Relaxed structures from a DFT study of the (50-52) twin boundary in WC-type TaN

They can include metastable forms and reference structures, such as a clean host or a free molecule. Learned potentials proposed many of the starting structures, and made any amorphous part.

One form of the boundary (52 N and 52 Ta atoms), relaxed in r2SCAN:
104
Lattice="2.9365 0 0 0 15.2942 0 0 0 26.2306" pbc="T T T"
N 0.734 7.112 0.099
Ta 2.202 8.767 0.378
N 2.202 13.413 0.554
Ta 0.734 15.044 0.905
N 0.734 4.364 1.094
Ta 2.202 6.022 1.377
N 2.202 10.735 1.47
Ta 0.734 12.381 1.869
N 0.734 1.66 2.068
Ta 2.202 3.291 2.395
N 2.202 7.989 2.424
Ta 0.734 9.638 2.708
N 0.734 14.285 2.963
Ta 2.202 0.552 3.367
N 2.202 5.217 3.464
Ta 0.734 6.911 3.712
N 0.734 11.549 3.812
N 2.202 2.528 4.517
Ta 0.734 4.196 4.816
N 0.734 8.919 4.774
Ta 2.202 10.567 4.964
Ta 0.734 13.411 4.971
N 2.202 15.118 5.397
N 0.734 6.206 5.7
Ta 0.734 1.422 5.821
Ta 2.202 7.818 5.984
N 0.734 13.328 7.106
Ta 2.202 11.726 7.367
Ta 0.734 5.47 7.721
N 2.202 7.046 7.84
N 0.734 0.819 7.908
Ta 2.202 14.505 8.165
N 2.202 9.912 8.566
Ta 0.734 8.237 8.767
N 0.734 3.649 8.919
Ta 2.202 1.992 9.045
N 2.202 12.618 9.404
Ta 0.734 10.947 9.747
N 0.734 6.283 9.914
N 2.202 0.041 10.239
Ta 2.202 4.654 10.158
Ta 0.734 13.691 10.633
N 0.734 9.028 10.859
Ta 2.202 7.379 11.15
N 2.202 2.719 11.231
Ta 0.734 1.103 11.537
N 0.734 11.777 11.81
Ta 2.202 10.115 12.127
N 2.202 5.432 12.237
Ta 0.734 3.786 12.551
N 0.734 14.485 12.725
Ta 2.202 12.844 13.073
N 2.202 8.182 13.214
Ta 0.734 6.527 13.493
N 0.734 1.881 13.67
Ta 2.202 0.251 14.02
N 2.202 10.931 14.209
Ta 0.734 9.272 14.492
N 0.734 4.559 14.585
Ta 2.202 2.913 14.984
N 2.202 13.634 15.183
N 0.734 7.305 15.539
Ta 0.734 12.003 15.51
Ta 2.202 5.657 15.823
N 2.202 1.009 16.078
Ta 0.734 14.742 16.482
N 0.734 10.077 16.58
Ta 2.202 8.383 16.827
N 2.202 3.745 16.927
N 0.734 12.767 17.632
N 2.202 6.375 17.889
Ta 2.202 11.098 17.932
Ta 2.202 1.883 18.087
Ta 0.734 4.727 18.079
N 0.734 0.177 18.512
N 2.202 9.088 18.815
Ta 2.202 13.872 18.936
Ta 0.734 7.476 19.099
N 2.202 1.967 20.221
Ta 0.734 3.568 20.482
Ta 2.202 9.824 20.837
N 0.734 8.248 20.956
N 2.202 14.476 21.023
Ta 0.734 0.789 21.281
N 0.734 5.382 21.682
Ta 2.202 7.058 21.882
N 2.202 11.645 22.034
Ta 0.734 13.302 22.161
N 0.734 2.676 22.519
Ta 2.202 4.347 22.862
N 2.202 9.011 23.029
Ta 0.734 10.64 23.273
N 0.734 15.253 23.354
Ta 2.202 1.603 23.748
N 2.202 6.267 23.974
Ta 0.734 7.916 24.265
N 0.734 12.575 24.346
Ta 2.202 14.191 24.653
N 2.202 3.517 24.926
Ta 0.734 5.179 25.242
N 0.734 9.862 25.352
Ta 2.202 11.508 25.666
N 2.202 0.809 25.841
Ta 0.734 2.451 26.188

One form of the boundary (52 N and 52 Ta atoms), relaxed in r2SCAN:
104
Lattice="2.9365 0 0 0 15.2942 0 0 0 26.2554" pbc="T T T"
Ta 2.202 11.563 0.157
N 2.202 0.888 0.321
Ta 0.734 2.526 0.668
N 0.734 7.168 0.829
Ta 2.202 8.818 1.094
N 2.202 13.487 1.269
Ta 0.734 15.119 1.623
N 0.734 4.444 1.828
Ta 2.202 6.092 2.129
N 2.202 10.789 2.171
Ta 0.734 12.443 2.562
N 0.734 1.708 2.784
Ta 2.202 3.368 3.103
N 2.202 8.037 3.176
Ta 0.734 9.701 3.411
N 0.734 14.37 3.67
Ta 2.202 0.594 4.086
N 2.202 5.315 4.282
Ta 0.734 6.989 4.51
N 0.734 11.623 4.474
N 2.202 2.635 5.062
N 0.734 9.068 5.474
Ta 0.734 4.164 5.629
Ta 2.202 10.691 5.619
Ta 0.734 13.436 5.721
N 2.202 14.974 6.098
Ta 2.202 1.623 6.803
Ta 2.202 8.077 6.76
N 2.202 4.289 7.146
N 0.734 13.288 7.856
Ta 2.202 11.662 8.078
Ta 0.734 5.314 8.449
N 2.202 6.921 8.403
N 0.734 0.908 8.533
Ta 2.202 14.448 8.883
N 2.202 9.822 9.278
Ta 0.734 8.127 9.45
N 0.734 3.554 9.703
Ta 2.202 1.932 9.872
N 2.202 12.548 10.136
Ta 0.734 10.859 10.46
N 0.734 6.231 10.603
Ta 2.202 4.596 10.904
N 2.202 15.269 10.964
Ta 0.734 13.618 11.35
N 0.734 8.957 11.579
Ta 2.202 7.317 11.858
N 2.202 2.658 12
Ta 0.734 1.03 12.289
N 0.734 11.699 12.534
Ta 2.202 10.04 12.857
N 2.202 5.385 12.967
Ta 0.734 3.731 13.284
N 0.734 14.407 13.449
Ta 2.202 12.769 13.796
N 2.202 8.126 13.957
Ta 0.734 6.476 14.221
N 0.734 1.807 14.397
Ta 2.202 0.175 14.75
N 2.202 10.85 14.956
N 0.734 4.506 15.299
Ta 0.734 9.202 15.257
Ta 2.202 2.851 15.69
N 2.202 13.586 15.911
Ta 0.734 11.926 16.23
N 0.734 7.257 16.304
Ta 2.202 5.593 16.538
N 2.202 0.924 16.797
Ta 0.734 14.7 17.214
N 0.734 9.98 17.41
N 2.202 3.671 17.601
Ta 2.202 8.305 17.638
N 0.734 12.659 18.19
N 2.202 6.226 18.602
Ta 0.734 4.603 18.747
Ta 2.202 1.858 18.849
Ta 2.202 11.13 18.757
N 0.734 0.32 19.226
Ta 0.734 7.217 19.888
Ta 0.734 13.671 19.93
N 0.734 11.005 20.273
N 2.202 2.006 20.983
Ta 0.734 3.633 21.206
N 0.734 8.373 21.531
Ta 2.202 9.981 21.577
N 2.202 14.387 21.661
Ta 0.734 0.846 22.011
N 0.734 5.472 22.405
Ta 2.202 7.168 22.578
N 2.202 11.74 22.831
Ta 0.734 13.363 23
N 0.734 2.746 23.263
Ta 2.202 4.435 23.588
N 2.202 9.063 23.731
Ta 0.734 10.698 24.031
N 0.734 0.026 24.092
Ta 2.202 1.676 24.478
N 2.202 6.337 24.707
Ta 0.734 7.977 24.985
N 0.734 12.637 25.127
Ta 2.202 14.264 25.417
N 2.202 3.595 25.662
Ta 0.734 5.255 25.984
N 0.734 9.909 26.095

One form of the boundary (52 N and 52 Ta atoms), relaxed in r2SCAN:
104
Lattice="2.9365 0 0 0 15.2942 0 0 0 26.5436" pbc="T T T"
N 2.202 14.564 0.034
Ta 0.734 0.912 0.333
N 0.734 5.527 0.505
Ta 2.202 7.147 0.82
N 2.202 11.796 1.024
Ta 0.734 13.459 1.308
N 0.734 2.854 1.461
Ta 2.202 4.505 1.866
N 2.202 9.082 1.961
Ta 0.734 10.717 2.302
N 0.734 0.131 2.394
Ta 2.202 1.784 2.733
N 2.202 6.403 2.893
Ta 0.734 7.964 3.23
N 0.734 12.627 3.386
Ta 2.202 14.313 3.63
N 2.202 3.688 3.854
N 0.734 9.943 4.334
N 2.202 1.047 4.807
Ta 2.202 11.576 4.765
Ta 2.202 5.635 4.965
Ta 0.734 2.726 5.068
N 0.734 7.27 5.25
Ta 2.202 8.862 5.618
N 2.202 13.566 5.564
Ta 0.734 15.138 5.951
N 2.202 5.827 7.178
N 2.202 15.101 7.385
Ta 0.734 4.255 7.462
Ta 2.202 13.034 7.564
N 2.202 8.631 7.821
Ta 0.734 10.223 7.817
Ta 0.734 7.087 8.289
N 0.734 2.553 8.748
Ta 2.202 0.956 8.906
N 2.202 11.376 8.908
N 0.734 5.217 9.51
Ta 2.202 3.578 9.899
N 2.202 14.132 9.936
Ta 0.734 12.426 10.183
N 0.734 7.861 10.403
Ta 2.202 6.29 10.75
N 2.202 1.614 10.998
Ta 0.734 15.204 11.205
N 0.734 10.617 11.456
Ta 2.202 8.997 11.642
N 2.202 4.361 11.931
Ta 0.734 2.684 12.243
N 0.734 13.293 12.318
Ta 2.202 11.662 12.675
N 2.202 7.092 12.813
Ta 0.734 5.432 13.168
N 0.734 0.73 13.305
Ta 2.202 14.383 13.605
N 2.202 9.767 13.777
Ta 0.734 8.147 14.092
N 0.734 3.499 14.296
Ta 2.202 1.836 14.58
N 2.202 12.44 14.732
Ta 0.734 10.789 15.137
N 0.734 6.212 15.233
Ta 2.202 4.577 15.574
N 2.202 15.164 15.665
Ta 0.734 13.51 16.004
N 0.734 8.891 16.165
Ta 2.202 7.33 16.501
N 2.202 2.667 16.658
Ta 0.734 0.981 16.901
N 0.734 11.607 17.126
N 2.202 5.352 17.606
Ta 0.734 3.718 18.036
N 0.734 14.247 18.078
Ta 0.734 9.659 18.237
Ta 2.202 12.568 18.34
N 2.202 8.024 18.522
N 0.734 1.728 18.836
Ta 0.734 6.432 18.89
Ta 2.202 0.157 19.222
N 0.734 9.467 20.449
N 0.734 0.193 20.656
Ta 2.202 11.039 20.733
Ta 0.734 2.26 20.835
Ta 2.202 5.072 21.089
N 0.734 6.663 21.093
Ta 2.202 8.207 21.561
N 2.202 12.741 22.02
N 0.734 3.919 22.18
Ta 0.734 14.338 22.178
N 2.202 10.078 22.782
N 0.734 1.163 23.208
Ta 0.734 11.716 23.171
Ta 2.202 2.869 23.455
N 2.202 7.433 23.675
Ta 0.734 9.004 24.022
N 0.734 13.68 24.27
Ta 2.202 0.09 24.477
N 2.202 4.677 24.728
Ta 0.734 6.297 24.914
N 0.734 10.933 25.203
Ta 2.202 12.61 25.515
N 2.202 2.002 25.59
Ta 0.734 3.632 25.946
N 0.734 8.203 26.084
Ta 2.202 9.862 26.44

One form of the boundary (106 N and 106 Ta atoms), relaxed in r2SCAN:
212
Lattice="5.873 0 0 0 15.2942 0 0 0 26.4927" pbc="T T T"
N 2.17 14.765 0.109
N 5.105 14.765 0.108
Ta 0.701 1.12 0.394
Ta 3.638 1.119 0.395
N 0.698 5.76 0.584
N 3.636 5.761 0.581
Ta 2.17 7.394 0.928
Ta 5.105 7.394 0.927
N 2.167 12.022 1.105
N 5.103 12.017 1.104
Ta 0.699 13.679 1.389
Ta 3.635 13.678 1.392
N 0.7 3.084 1.497
N 3.638 3.082 1.495
Ta 2.17 4.732 1.901
Ta 5.103 4.729 1.9
N 2.17 9.303 2.07
N 5.107 9.305 2.069
N 0.701 0.35 2.447
N 3.635 0.351 2.447
Ta 0.694 10.94 2.396
Ta 3.634 10.943 2.403
Ta 2.169 1.998 2.743
Ta 5.105 1.997 2.742
N 2.177 6.616 2.983
N 5.106 6.617 2.982
Ta 0.698 8.174 3.357
Ta 3.655 8.173 3.357
N 0.688 12.904 3.472
N 3.629 12.88 3.489
Ta 2.165 14.576 3.738
Ta 5.104 14.574 3.741
N 2.168 3.903 3.855
N 5.103 3.909 3.854
N 0.709 10.151 4.489
N 3.635 10.155 4.488
N 2.169 1.287 4.811
N 5.105 1.276 4.817
Ta 2.136 11.853 4.834
Ta 5.098 11.858 4.792
Ta 0.691 2.931 5.015
Ta 3.639 2.929 5.018
Ta 2.178 5.75 5.043
Ta 5.123 5.779 5.05
N 0.69 7.396 5.415
N 3.672 7.431 5.399
Ta 2.166 8.934 5.7
N 2.176 13.92 5.747
N 5.118 13.896 5.749
Ta 5.136 9.074 5.856
Ta 0.714 0.201 6.037
Ta 3.641 0.191 6.041
N 5.086 11.085 6.647
Ta 3.177 10.898 7.106
N 2.225 5.689 7.204
N 5.157 5.686 7.212
Ta 0.762 4.072 7.466
Ta 3.698 4.072 7.465
Ta 5.168 13.053 7.769
Ta 2.21 13.28 7.813
N 3.728 14.728 7.93
N 0.689 14.765 7.921
N 5.188 8.435 8.067
N 2.264 8.486 8.051
Ta 3.707 6.849 8.316
Ta 0.766 6.851 8.311
N 0.76 2.282 8.696
N 3.699 2.281 8.699
Ta 2.218 0.631 8.883
Ta 5.153 0.615 8.902
N 2.243 11.26 9.028
Ta 0.772 9.599 9.236
N 5.176 11.265 9.189
Ta 3.749 9.554 9.372
N 0.765 4.97 9.531
N 3.7 4.967 9.535
Ta 2.232 3.31 9.878
Ta 5.168 3.31 9.879
N 5.164 13.925 10.033
N 2.225 13.956 10.019
Ta 0.762 12.312 10.295
Ta 3.706 12.308 10.31
N 3.71 7.643 10.428
N 0.776 7.675 10.401
Ta 2.236 6.033 10.781
Ta 5.175 6.032 10.782
N 2.231 1.388 10.993
N 5.167 1.385 10.993
Ta 0.764 15.032 11.279
Ta 3.696 15.033 11.28
N 0.781 10.366 11.394
N 3.706 10.368 11.425
Ta 2.234 8.735 11.725
Ta 5.189 8.735 11.729
N 2.235 4.124 11.951
N 5.171 4.124 11.951
Ta 0.766 2.467 12.266
Ta 3.702 2.467 12.266
N 0.768 13.084 12.376
N 3.704 13.083 12.379
Ta 2.237 11.439 12.703
Ta 5.177 11.438 12.71
N 2.236 6.828 12.879
N 5.175 6.827 12.879
Ta 0.768 5.191 13.219
Ta 3.705 5.191 13.221
N 0.768 0.53 13.354
N 3.703 0.53 13.355
Ta 2.235 14.175 13.641
Ta 5.172 14.174 13.641
N 2.237 9.533 13.827
N 5.175 9.534 13.83
Ta 0.768 7.9 14.174
Ta 3.703 7.9 14.174
N 0.77 3.277 14.351
N 3.706 3.272 14.351
Ta 2.238 1.617 14.638
Ta 5.174 1.615 14.636
N 2.235 12.212 14.742
N 5.173 12.21 14.744
Ta 0.77 10.565 15.147
Ta 3.704 10.562 15.148
N 0.766 5.989 15.316
N 3.703 5.992 15.316
Ta 2.239 4.352 15.649
Ta 5.179 4.354 15.642
N 2.238 14.943 15.694
N 5.172 14.944 15.694
Ta 0.768 13.298 15.988
Ta 3.704 13.296 15.989
N 0.767 8.677 16.229
N 3.696 8.678 16.229
Ta 2.218 7.121 16.604
Ta 5.175 7.12 16.604
N 2.244 2.414 16.735
N 5.185 2.391 16.718
Ta 0.769 0.72 16.987
Ta 3.708 0.718 16.984
N 0.77 11.385 17.1
N 3.705 11.391 17.101
N 2.238 5.14 17.734
N 5.164 5.143 17.736
Ta 0.775 3.436 18.038
Ta 3.737 3.441 18.081
N 0.768 14.018 18.063
N 3.704 14.007 18.058
Ta 0.75 9.515 18.297
Ta 3.695 9.544 18.29
Ta 2.234 12.365 18.264
Ta 5.182 12.364 18.261
N 2.201 7.863 18.646
N 5.183 7.898 18.661
Ta 3.707 6.36 18.946
N 0.755 1.398 18.995
N 3.697 1.374 18.993
Ta 0.737 6.22 19.102
Ta 2.232 15.103 19.287
Ta 5.159 15.093 19.284
N 0.787 4.21 19.893
Ta 2.696 4.396 20.352
N 0.716 9.609 20.458
N 3.648 9.605 20.451
Ta 2.175 11.222 20.712
Ta 5.111 11.222 20.712
Ta 0.705 2.242 21.015
Ta 3.663 2.014 21.059
N 5.184 0.529 21.167
N 2.145 0.566 21.176
N 3.609 6.809 21.297
N 0.685 6.86 21.313
Ta 2.166 8.445 21.562
Ta 5.107 8.443 21.557
N 2.174 13.013 21.945
N 5.113 13.013 21.943
Ta 0.72 14.68 22.148
Ta 3.655 14.663 22.129
N 3.63 4.035 22.274
N 0.697 4.029 22.435
Ta 5.101 5.695 22.482
Ta 2.124 5.74 22.618
N 2.173 10.327 22.781
N 5.108 10.324 22.778
Ta 0.705 11.984 23.126
Ta 3.641 11.985 23.125
N 3.648 1.338 23.265
N 0.709 1.369 23.279
Ta 5.111 2.983 23.542
Ta 2.167 2.986 23.556
N 5.097 7.619 23.647
N 2.163 7.651 23.674
Ta 0.698 9.262 24.028
Ta 3.637 9.261 24.028
N 0.707 13.91 24.239
N 3.642 13.907 24.239
Ta 2.177 0.262 24.526
Ta 5.109 0.262 24.525
N 5.092 4.928 24.64
N 2.167 4.926 24.671
Ta 0.684 6.559 24.975
Ta 3.639 6.559 24.972
N 0.702 11.17 25.197
N 3.638 11.17 25.198
Ta 2.171 12.827 25.513
Ta 5.107 12.827 25.512
N 2.169 2.211 25.626
N 5.105 2.21 25.623
Ta 3.636 3.856 25.949
Ta 0.696 3.856 25.956
N 0.698 8.467 26.126
N 3.637 8.466 26.125
Ta 2.168 10.103 26.467
Ta 5.105 10.103 26.465

One form of the boundary (102 N and 102 Ta atoms), relaxed in r2SCAN:
204
Lattice="5.873 0 0 0 15.2942 0 0 0 26.0967" pbc="T T T"
N 2.2 14.699 0.033
N 5.141 14.702 0.033
Ta 0.735 1.048 0.313
Ta 3.67 1.048 0.313
N 0.735 5.681 0.468
N 3.67 5.682 0.468
Ta 2.203 7.31 0.789
Ta 5.138 7.31 0.789
N 2.2 11.972 1.027
N 5.142 11.972 1.026
Ta 0.734 13.624 1.344
Ta 3.671 13.622 1.326
N 0.734 2.999 1.419
N 3.671 3.001 1.421
Ta 2.198 4.648 1.811
Ta 5.143 4.647 1.81
N 2.201 9.254 1.94
N 5.14 9.254 1.939
Ta 0.734 10.89 2.31
Ta 3.671 10.892 2.303
N 0.734 0.267 2.434
N 3.671 0.277 2.394
Ta 2.205 1.919 2.686
Ta 5.137 1.919 2.686
N 2.204 6.547 2.834
N 5.138 6.547 2.834
Ta 0.734 8.111 3.178
Ta 3.671 8.113 3.178
N 0.734 12.813 3.447
N 3.671 12.807 3.408
Ta 2.215 14.501 3.736
Ta 5.127 14.501 3.735
N 2.173 3.821 3.786
N 5.169 3.82 3.786
N 0.734 10.097 4.31
N 3.671 10.1 4.309
N 2.269 1.265 4.758
N 5.073 1.265 4.758
Ta 2.214 11.74 4.8
Ta 5.127 11.74 4.8
Ta 3.671 2.879 4.942
Ta 2.195 5.733 4.874
Ta 5.146 5.733 4.874
Ta 0.734 2.763 4.992
N 0.734 7.373 5.188
N 3.671 7.369 5.185
Ta 2.202 8.965 5.537
Ta 5.14 8.965 5.537
N 2.289 13.762 5.616
N 5.053 13.762 5.617
Ta 3.671 0.048 5.956
N 2.201 5.849 7.046
N 5.141 5.849 7.046
Ta 0.735 4.272 7.285
Ta 3.671 4.274 7.282
Ta 2.123 13.263 7.53
Ta 5.218 13.263 7.53
N 0.734 14.913 7.603
N 2.201 8.666 7.723
N 5.14 8.666 7.723
Ta 0.734 10.29 7.677
Ta 3.671 10.271 7.68
Ta 0.734 7.087 8.138
Ta 3.671 7.089 8.138
N 0.734 2.371 8.398
N 3.672 2.373 8.382
Ta 2.159 0.691 8.573
Ta 5.183 0.691 8.573
N 2.201 11.403 8.707
N 5.141 11.402 8.707
N 0.734 5.058 9.314
N 3.671 5.055 9.311
Ta 2.205 3.382 9.612
Ta 5.137 3.382 9.614
N 2.218 14.027 9.683
N 5.123 14.026 9.683
Ta 0.734 12.327 9.998
Ta 3.671 12.338 9.965
N 0.734 7.692 10.218
N 3.671 7.693 10.216
Ta 2.203 6.113 10.54
Ta 5.139 6.113 10.54
N 2.212 1.449 10.706
N 5.13 1.45 10.707
Ta 0.733 15.085 10.974
Ta 3.671 15.091 10.959
N 0.734 10.457 11.206
N 3.671 10.465 11.197
Ta 2.203 8.842 11.412
Ta 5.139 8.842 11.412
N 2.203 4.177 11.681
N 5.139 4.175 11.681
Ta 0.736 2.519 11.989
Ta 3.67 2.518 11.997
N 0.733 13.162 12.082
N 3.671 13.159 12.077
Ta 2.205 11.517 12.424
Ta 5.137 11.518 12.423
N 2.202 6.914 12.582
N 5.139 6.915 12.583
Ta 0.734 5.251 12.939
Ta 3.671 5.252 12.939
N 0.732 0.592 13.081
N 3.673 0.595 13.081
Ta 2.203 14.246 13.361
Ta 5.138 14.247 13.361
N 2.203 9.613 13.516
N 5.138 9.614 13.517
Ta 0.735 7.984 13.838
Ta 3.67 7.984 13.838
N 0.731 3.322 14.074
N 3.673 3.322 14.076
Ta 2.202 1.672 14.374
Ta 5.139 1.671 14.392
N 2.202 12.294 14.469
N 5.139 12.295 14.468
Ta 0.73 10.647 14.858
Ta 3.675 10.646 14.859
N 0.733 6.041 14.988
N 3.672 6.04 14.988
Ta 2.202 4.402 15.351
Ta 5.139 4.404 15.358
N 2.202 15.017 15.443
N 5.139 15.027 15.482
Ta 0.736 13.375 15.734
Ta 3.668 13.375 15.735
N 0.735 8.747 15.882
N 3.669 8.747 15.882
Ta 2.202 7.181 16.226
Ta 5.139 7.184 16.226
N 2.202 2.487 16.456
N 5.139 2.481 16.495
Ta 0.746 0.793 16.784
Ta 3.659 0.793 16.784
N 0.704 11.474 16.834
N 3.7 11.474 16.834
N 2.202 5.194 17.358
N 5.139 5.197 17.358
Ta 0.746 3.554 17.849
Ta 3.659 3.554 17.849
N 0.8 14.029 17.806
N 3.604 14.029 17.806
Ta 0.727 9.561 17.922
Ta 3.678 9.561 17.922
Ta 2.202 12.416 17.991
Ta 5.139 12.531 18.04
N 2.202 7.926 18.233
N 5.139 7.921 18.236
Ta 0.733 6.329 18.586
Ta 3.671 6.329 18.586
N 0.82 1.532 18.665
N 3.584 1.532 18.665
Ta 2.202 15.246 19.004
N 0.733 9.445 20.094
N 3.672 9.445 20.094
Ta 2.202 11.02 20.331
Ta 5.138 11.022 20.333
Ta 0.655 2.031 20.578
Ta 3.75 2.032 20.578
N 5.139 0.382 20.652
Ta 2.202 5.023 20.728
Ta 5.139 5.004 20.726
N 0.733 6.629 20.771
N 3.672 6.629 20.771
Ta 2.202 8.205 21.186
Ta 5.139 8.207 21.187
N 2.201 12.921 21.431
N 5.139 12.923 21.446
Ta 0.69 14.603 21.621
Ta 3.714 14.603 21.621
N 0.732 3.892 21.755
N 3.672 3.892 21.755
N 2.202 10.24 22.359
N 5.139 10.236 22.363
N 0.75 1.268 22.731
N 3.655 1.267 22.732
Ta 0.736 11.912 22.662
Ta 3.668 11.912 22.66
Ta 2.202 2.956 23.013
Ta 5.139 2.967 23.046
N 2.202 7.601 23.264
N 5.139 7.602 23.266
Ta 0.734 9.181 23.588
Ta 3.67 9.181 23.588
N 0.743 13.844 23.756
N 3.661 13.845 23.754
Ta 2.202 0.203 24.007
Ta 5.14 0.209 24.022
N 2.202 4.83 24.246
N 5.139 4.837 24.254
Ta 0.734 6.453 24.46
Ta 3.671 6.453 24.46
N 0.734 11.119 24.73
N 3.67 11.117 24.729
Ta 2.203 12.776 25.045
Ta 5.137 12.776 25.038
N 2.202 2.135 25.125
N 5.14 2.132 25.13
Ta 0.736 3.777 25.471
Ta 3.668 3.777 25.472
N 0.734 8.379 25.631
N 3.671 8.38 25.631
Ta 2.202 10.042 25.987
Ta 5.139 10.043 25.987

The cleaved cell (52 N and 52 Ta atoms, net moment 0.3 μB), relaxed in r2SCAN:
104
Lattice="2.9365 0 0 0 15.2942 0 0 0 39.2306" pbc="T T F"
N 0.735 13.345 7.069
Ta 2.203 11.84 7.263
N 2.203 7.083 7.509
Ta 0.735 5.551 7.708
N 0.735 0.816 7.982
Ta 2.203 14.548 8.098
N 2.203 9.939 8.303
Ta 0.735 8.272 8.515
N 0.735 3.649 8.763
Ta 2.203 1.96 9.005
N 2.203 12.598 9.278
Ta 0.735 10.955 9.591
N 0.735 6.313 9.705
Ta 2.203 4.656 10.034
N 2.203 0.029 10.206
Ta 0.735 13.682 10.543
N 0.735 9.029 10.646
Ta 2.203 7.402 10.952
N 2.203 2.726 11.129
Ta 0.735 1.096 11.469
N 0.735 11.764 11.673
Ta 2.203 10.116 11.962
N 2.203 5.456 12.087
Ta 0.735 3.798 12.422
N 0.735 14.474 12.634
N 2.203 8.19 13.041
Ta 2.203 12.835 12.956
Ta 0.735 6.544 13.328
N 0.735 1.89 13.565
Ta 2.203 0.247 13.923
N 2.203 10.924 14.064
Ta 0.735 9.277 14.336
N 0.735 4.577 14.445
Ta 2.203 2.924 14.859
N 2.203 13.628 15.068
N 0.735 7.316 15.383
Ta 0.735 11.998 15.382
Ta 2.203 5.671 15.674
N 2.203 1.014 15.966
N 0.735 10.072 16.435
Ta 0.735 14.738 16.371
Ta 2.203 8.388 16.681
N 2.203 3.762 16.791
N 0.735 12.759 17.505
N 2.203 6.389 17.744
Ta 2.203 11.092 17.796
Ta 0.735 4.742 17.937
Ta 2.203 1.893 17.952
N 0.735 0.176 18.397
N 2.203 9.088 18.675
Ta 2.203 13.862 18.813
Ta 0.735 7.481 18.962
N 2.203 1.983 20.08
Ta 0.735 3.585 20.343
Ta 2.203 9.829 20.7
N 0.735 8.254 20.824
N 2.203 14.479 20.882
Ta 0.735 0.794 21.124
N 0.735 5.399 21.551
Ta 2.203 7.071 21.757
N 2.203 11.639 21.898
Ta 0.735 13.299 22.005
N 0.735 2.688 22.372
Ta 2.203 4.361 22.725
N 2.203 9.013 22.912
Ta 0.735 10.639 23.145
N 0.735 15.253 23.195
Ta 2.203 1.607 23.587
N 2.203 6.283 23.851
Ta 0.735 7.928 24.155
N 0.735 12.563 24.211
Ta 2.203 14.179 24.484
N 2.203 3.533 24.777
Ta 0.735 5.197 25.111
N 0.735 9.86 25.251
Ta 2.203 11.498 25.541
N 2.203 0.812 25.66
Ta 0.735 2.464 26.019
N 0.735 7.13 26.225
Ta 2.203 8.779 26.527
N 2.203 13.394 26.639
Ta 0.735 15.033 26.92
N 0.735 4.385 27.181
Ta 2.203 6.035 27.488
N 2.203 10.73 27.623
Ta 0.735 12.348 27.962
N 0.735 1.674 28.087
Ta 2.203 3.31 28.46
N 2.203 7.993 28.591
Ta 0.735 9.631 28.916
N 0.735 14.311 28.95
Ta 2.203 0.567 29.328
N 2.203 5.23 29.575
Ta 0.735 6.911 29.852
N 0.735 11.498 29.981
N 2.203 2.503 30.528
Ta 0.735 13.453 30.788
Ta 0.735 4.184 30.904
N 0.735 8.876 31.049
Ta 2.203 10.596 31.208
N 2.203 15.034 31.386
Ta 0.735 1.3 31.688
N 0.735 6.199 31.849
Ta 2.203 7.636 32.161
